Relaxed structures: P-3m1 NiTe2(0001) on P63/mmc Mg(0001)

9 cells of NiTe2(0001) on 13 of Mg(0001), with [1-210] along [7-5-20]; the film is strained by −1.9% and −1.9% in the plane and +2.9% along its normal. The learned potential PET-MAD placed the film on the substrate, for up to three pairs of terminations. DFT then relaxed up to 6 Å on each side of the interface, with the rest of the substrate held and the rest of the film rigid, and the same atoms of each slab alone.

The interface (65 Mg, 27 Ni and 54 Te atoms), relaxed in r2SCAN+rVV10:
146
Lattice="-3.1418 10.8834 0 -7.8544 -8.1625 0 0 0 40.32" pbc="T T F"
Mg -7.854 -4.534 6.883
Mg -4.713 -4.534 6.883
Mg -9.425 -1.814 6.883
Mg -6.283 -1.814 6.883
Mg -3.142 -1.814 6.883
Mg -7.854 0.907 6.883
Mg -4.713 0.907 6.883
Mg -1.571 0.907 6.883
Mg -9.425 3.628 6.883
Mg -6.283 3.628 6.883
Mg -3.142 3.628 6.883
Mg -4.713 6.349 6.883
Mg -3.142 9.07 6.883
Mg -7.853 -6.35 9.499
Mg -6.282 -3.629 9.499
Mg -7.853 -0.908 9.499
Mg -4.711 -0.908 9.499
Mg -1.57 -0.908 9.499
Mg -9.424 1.813 9.499
Mg -6.282 1.813 9.499
Mg -3.14 1.813 9.499
Mg -7.853 4.534 9.499
Mg -4.711 4.534 9.499
Mg -1.57 4.534 9.499
Mg -6.282 7.254 9.499
Mg -3.14 7.254 9.499
Mg -7.854 -4.535 12.096
Mg -4.713 -4.535 12.096
Mg -9.425 -1.814 12.096
Mg -6.284 -1.814 12.096
Mg -3.142 -1.814 12.096
Mg -7.854 0.907 12.096
Mg -4.713 0.907 12.096
Mg -1.571 0.907 12.096
Mg -9.425 3.628 12.096
Mg -6.284 3.628 12.096
Mg -3.142 3.628 12.096
Mg -4.713 6.349 12.096
Mg -3.142 9.069 12.096
Mg -7.846 -6.356 14.611
Mg -3.154 1.801 14.611
Mg -1.58 4.545 14.604
Mg -6.276 -3.607 14.662
Mg -7.855 -0.885 14.688
Mg -4.709 -0.924 14.682
Mg -1.569 -0.928 14.673
Mg -9.418 1.797 14.697
Mg -6.312 1.803 14.694
Mg -7.851 4.547 14.676
Mg -4.743 4.537 14.663
Mg -6.29 7.266 14.712
Mg -3.166 7.261 14.674
Mg -7.882 -4.511 17.076
Mg -9.486 -1.853 17.125
Mg -1.527 0.923 17.091
Mg -3.144 3.59 17.081
Mg -4.644 0.872 17.16
Mg -9.422 3.702 17.162
Mg -4.761 -4.464 17.276
Mg -6.328 -1.783 17.261
Mg -3.072 -1.811 17.314
Mg -6.288 3.585 17.28
Mg -4.747 6.269 17.267
Mg -3.111 9.066 17.283
Mg -7.868 0.902 17.446
Te -4.765 -2.151 19.707
Te -8.424 -1.284 19.686
Te -5.831 1.534 19.658
Te -9.569 2.359 19.66
Te -6.919 5.134 19.71
Te -4.294 7.799 19.704
Te -7.426 -4.888 19.838
Te -2.201 0.576 19.818
Te -3.222 4.209 19.839
Ni -7.946 0.872 21.046
Ni -4.296 -0.028 21.144
Ni -5.32 3.611 21.146
Ni -8.996 4.483 21.134
Ni -3.782 9.94 21.143
Ni -6.888 -2.776 21.153
Ni -1.665 2.686 21.202
Ni -2.695 6.32 21.15
Ni -6.377 7.219 21.164
Te -6.389 -0.632 22.442
Te -10.033 0.269 22.441
Te -7.43 2.969 22.433
Te -7.941 -7.017 22.496
Te -5.32 -4.277 22.504
Te -8.988 -3.352 22.513
Te -2.725 -1.56 22.506
Te -3.781 2.07 22.506
Te -4.808 5.719 22.505
Te -7.4 -4.797 25.191
Te -4.782 -2.076 25.191
Te -8.448 -1.169 25.191
Te -2.164 0.644 25.191
Te -5.83 1.551 25.191
Te -9.495 2.458 25.191
Te -3.211 4.272 25.191
Te -6.877 5.179 25.191
Te -4.259 7.9 25.191
Ni -6.878 -2.681 26.536
Ni -4.259 0.04 26.536
Ni -7.925 0.947 26.536
Ni -1.641 2.761 26.536
Ni -5.307 3.668 26.536
Ni -8.972 4.575 26.536
Ni -2.688 6.389 26.536
Ni -6.354 7.296 26.536
Ni -3.736 10.017 26.536
Te -7.924 -6.914 27.88
Te -5.306 -4.193 27.88
Te -8.972 -3.286 27.88
Te -2.688 -1.472 27.88
Te -6.353 -0.565 27.88
Te -10.019 0.342 27.88
Te -3.735 2.156 27.88
Te -7.401 3.063 27.88
Te -4.782 5.784 27.88
Te -7.401 -4.802 30.669
Te -4.783 -2.081 30.669
Te -8.448 -1.174 30.669
Te -2.165 0.64 30.669
Te -5.83 1.547 30.669
Te -9.495 2.454 30.669
Te -3.212 4.268 30.669
Te -6.877 5.175 30.669
Te -4.259 7.895 30.669
Ni -6.876 -2.685 31.993
Ni -4.258 0.035 31.993
Ni -7.923 0.942 31.993
Ni -1.64 2.756 31.993
Ni -5.305 3.663 31.993
Ni -8.971 4.57 31.993
Ni -2.687 6.384 31.993
Ni -6.353 7.291 31.993
Ni -3.734 10.012 31.993
Te -7.924 -6.918 33.366
Te -5.306 -4.197 33.366
Te -8.972 -3.29 33.366
Te -2.688 -1.476 33.366
Te -6.354 -0.569 33.366
Te -10.019 0.338 33.366
Te -3.735 2.152 33.366
Te -7.401 3.059 33.366
Te -4.783 5.779 33.366

The strained slab of P-3m1 NiTe2(0001) alone (27 Ni and 54 Te atoms), relaxed in r2SCAN+rVV10:
81
Lattice="-3.1418 10.8834 0 -7.8544 -8.1625 0 0 0 26.88" pbc="T T F"
Te -7.428 -4.889 6.635
Te -4.81 -2.168 6.635
Te -8.475 -1.261 6.635
Te -2.192 0.552 6.635
Te -5.857 1.459 6.635
Te -9.522 2.366 6.635
Te -3.239 4.18 6.635
Te -6.904 5.087 6.635
Te -4.286 7.808 6.635
Ni -6.907 -2.783 7.994
Ni -4.289 -0.062 7.994
Ni -7.954 0.845 7.994
Ni -1.67 2.659 7.994
Ni -5.336 3.566 7.994
Ni -9.001 4.473 7.994
Ni -2.718 6.287 7.994
Ni -6.383 7.194 7.994
Ni -3.765 9.915 7.994
Te -7.957 -7.028 9.306
Te -5.339 -4.307 9.306
Te -9.005 -3.4 9.306
Te -2.721 -1.586 9.306
Te -6.386 -0.679 9.306
Te -10.052 0.227 9.306
Te -3.768 2.041 9.306
Te -7.434 2.948 9.306
Te -4.815 5.669 9.306
Te -7.419 -4.87 12.096
Te -4.801 -2.149 12.096
Te -8.466 -1.242 12.096
Te -2.183 0.572 12.096
Te -5.848 1.479 12.096
Te -9.513 2.386 12.096
Te -3.23 4.2 12.096
Te -6.895 5.107 12.096
Te -4.277 7.827 12.096
Ni -6.896 -2.753 13.441
Ni -4.278 -0.033 13.441
Ni -7.943 0.874 13.441
Ni -1.659 2.688 13.441
Ni -5.325 3.595 13.441
Ni -8.99 4.502 13.441
Ni -2.707 6.316 13.441
Ni -6.372 7.223 13.441
Ni -3.754 9.944 13.441
Te -7.943 -6.986 14.785
Te -5.324 -4.265 14.785
Te -8.99 -3.358 14.785
Te -2.706 -1.544 14.785
Te -6.372 -0.638 14.785
Te -10.037 0.269 14.785
Te -3.754 2.083 14.785
Te -7.419 2.99 14.785
Te -4.801 5.711 14.785
Te -7.419 -4.874 17.573
Te -4.801 -2.154 17.573
Te -8.466 -1.247 17.573
Te -2.183 0.567 17.573
Te -5.848 1.474 17.573
Te -9.514 2.381 17.573
Te -3.23 4.195 17.573
Te -6.896 5.102 17.573
Te -4.277 7.823 17.573
Ni -6.894 -2.758 18.898
Ni -4.276 -0.037 18.898
Ni -7.942 0.87 18.898
Ni -1.658 2.684 18.898
Ni -5.324 3.591 18.898
Ni -8.989 4.498 18.898
Ni -2.705 6.312 18.898
Ni -6.371 7.218 18.898
Ni -3.753 9.939 18.898
Te -7.943 -6.99 20.27
Te -5.325 -4.27 20.27
Te -8.99 -3.363 20.27
Te -2.706 -1.549 20.27
Te -6.372 -0.642 20.27
Te -10.037 0.265 20.27
Te -3.754 2.079 20.27
Te -7.419 2.986 20.27
Te -4.801 5.707 20.27
